Relaxed surfaces of HfNb5C4 (C2/m)

Miller indices refer to the conventional cell with roughly a = 13.8 Å, b = 3.2 Å, c = 6.4 Å, beta = 104.3°. A slab's termination, or an adsorbate's site, needn't be the most stable one. Unless it was free, the lattice is the bulk crystal's, which may come from another functional.

A (100) slab (8 C, 2 Hf and 10 Nb atoms), relaxed in r2SCAN:
20
Lattice="3.1556 0 0 0 6.3372 0 0 0 26.2087" pbc="T T F"
C 0 2.949 7.428
Nb 1.578 1.449 7.622
Nb 1.578 4.442 7.65
C 1.578 1.306 9.708
Hf 0 2.929 9.799
C 1.578 4.549 9.776
Nb 0 6.098 9.821
Nb 1.578 1.393 11.978
C 0 2.916 12.039
Nb 1.578 4.437 12.005
C 1.578 1.243 14.169
Nb 0 2.766 14.23
Nb 0 6.06 14.203
Hf 1.578 1.23 16.41
Nb 1.578 4.398 16.388
C 0 5.948 16.432
C 0 2.853 16.501
Nb 0 2.71 18.587
Nb 0 6.054 18.558
C 1.578 1.21 18.781

A (11-2) slab (20 C, 5 Hf and 25 Nb atoms), relaxed in r2SCAN:
50
Lattice="7.0748 0 0 2.933 8.4491 0 0 0 24.0602" pbc="T T F"
C 7.755 2.216 7.413
C 4.913 0.756 7.473
C 2.225 6.271 7.451
C 5.09 7.734 7.491
Hf 9.991 8.436 7.557
Nb 2.782 1.305 7.693
Nb 5.694 2.732 7.673
Nb 8.553 4.284 7.727
Nb 7.215 7.126 7.743
Nb 4.337 5.768 7.794
Nb 4.949 0.701 9.764
C 2.835 1.383 9.822
Hf 7.769 2.092 9.821
C 5.639 2.823 9.796
C 8.482 4.267 9.767
Nb 6.367 4.888 9.838
Nb 9.271 6.362 9.827
Nb 5.015 7.758 9.78
C 2.933 8.413 9.793
Nb 3.523 3.461 9.866
Nb 7.016 0.001 12.03
Nb 2.812 1.416 11.977
Nb 5.667 2.858 11.963
C 3.548 3.484 12.05
Hf 8.482 4.226 12.03
C 6.342 4.967 12.01
C 9.176 6.382 11.996
C 7.788 2.069 12.064
Nb 4.223 5.593 12.097
Nb 7.078 7.035 12.083
Nb 7.694 2.089 14.233
Nb 3.523 3.563 14.222
Nb 6.367 4.99 14.195
Hf 9.196 6.359 14.24
C 7.054 7.068 14.239
C 6.956 0.038 14.268
Nb 4.875 0.693 14.281
C 8.483 4.184 14.293
C 4.251 5.628 14.264
Nb 4.941 7.75 14.296
Nb 2.675 1.325 16.317
Nb 5.553 2.683 16.266
Nb 8.411 4.167 16.333
Nb 4.196 5.719 16.387
Nb 7.108 7.146 16.367
Hf 6.974 0.015 16.503
C 4.8 0.717 16.569
C 7.664 2.18 16.609
C 9.209 6.235 16.648
C 4.977 7.695 16.587

A (001) slab (24 C, 6 Hf and 30 Nb atoms), relaxed in r2SCAN:
60
Lattice="6.3111 0 0 1.5778 6.8966 0 0 0 33.4228" pbc="T T F"
Nb 6.303 0.801 7.7
Nb 1.516 3.305 8.611
Nb 4.787 3.327 8.634
C 1.534 1.185 8.938
C 4.772 1.192 8.936
Nb 3.132 5.95 9.652
Nb 6.326 5.948 9.66
C 3.141 3.744 9.964
C 6.318 3.753 10.028
Hf 3.15 1.538 10.516
Hf 6.308 1.562 10.656
C 1.581 6.241 11.124
C 4.726 6.253 11.114
Nb 1.589 4.057 11.517
Nb 4.714 4.059 11.507
C 1.585 1.892 12.166
C 4.72 1.892 12.169
Nb 3.166 6.648 12.575
Nb 6.297 6.646 12.574
Nb 3.156 2.349 13.631
Nb 6.309 2.352 13.662
Nb 1.576 4.936 14.713
Nb 4.735 4.942 14.713
C 1.577 2.786 15.115
C 4.733 2.785 15.115
Nb 1.579 0.609 15.765
Nb 4.732 0.608 15.761
C 3.155 5.329 16.172
C 6.312 5.327 16.175
Hf 3.157 3.13 16.707
Hf 6.31 3.13 16.716
C 3.155 0.933 17.248
C 6.311 0.931 17.251
Nb 1.577 5.651 17.658
Nb 4.735 5.652 17.662
C 1.578 3.474 18.308
C 4.734 3.474 18.307
Nb 1.58 1.324 18.71
Nb 4.732 1.318 18.71
Nb 3.158 3.908 19.76
Nb 6.311 3.911 19.792
Nb 1.567 6.508 20.848
Nb 4.747 6.51 20.849
C 1.57 4.368 21.256
C 4.747 4.368 21.254
Nb 1.567 2.203 21.906
Nb 4.752 2.201 21.916
C 1.574 0.018 22.298
C 4.741 0.006 22.309
Hf 3.159 4.698 22.767
Hf 6.316 4.722 22.907
C 3.149 2.506 23.395
C 6.325 2.516 23.459
Nb 3.14 0.311 23.763
Nb 6.334 0.31 23.771
C 1.621 5.075 24.485
C 4.695 5.067 24.487
Nb 4.68 2.933 24.789
Nb 1.639 2.954 24.811
Nb 3.164 5.458 25.723
